Relaxed point defects in Zr3SiC2 (P63/mmc)

Each is one defect in a periodic cell, named by the atoms that it adds and removes. Nearby atoms may have rearranged, and its site needn't be the most stable one. Unless it was free, the lattice is the bulk crystal's, which may come from another functional.

One interstitial He atom (C12HeSi6Zr18), relaxed in r2SCAN with the lattice free:
37
Lattice="5.0428 2.9097 0 -0.0025 5.8236 0 0 0 18.9208" pbc="T T T"
Zr 1.725 2.907 0.005
Zr 0.031 5.817 0.003
C 0.037 3.871 1.411
C 3.403 3.873 1.391
C 1.719 6.784 1.412
Zr 0.053 1.94 2.596
Zr 1.703 4.851 2.603
Zr 3.4 7.735 2.596
Si 2.037 3.072 4.729
Si 4.787 3.074 4.729
Si 3.4 5.463 4.729
Zr 0.053 1.94 6.862
Zr 1.703 4.851 6.856
Zr 3.4 7.735 6.862
C 0.037 3.871 8.047
C 1.719 6.784 8.046
C 3.403 3.873 8.068
Zr 1.725 2.907 9.454
Zr 0.031 5.817 9.456
Zr 3.402 5.807 9.466
C 1.693 4.827 10.811
C 0.043 1.947 10.865
C 3.412 7.754 10.877
Zr 1.701 6.791 12.034
Zr 0.114 3.909 12.077
Zr 3.395 3.855 12.052
Si 1.823 2.706 14.19
Si 5.031 3.253 14.19
Si 2.052 5.044 14.19
He 4.178 6.462 14.19
Zr 0.114 3.909 16.303
Zr 3.395 3.855 16.328
Zr 1.701 6.791 16.345
C 0.043 1.947 17.514
C 3.412 7.754 17.502
C 1.693 4.827 17.569
Zr 3.402 5.807 18.913
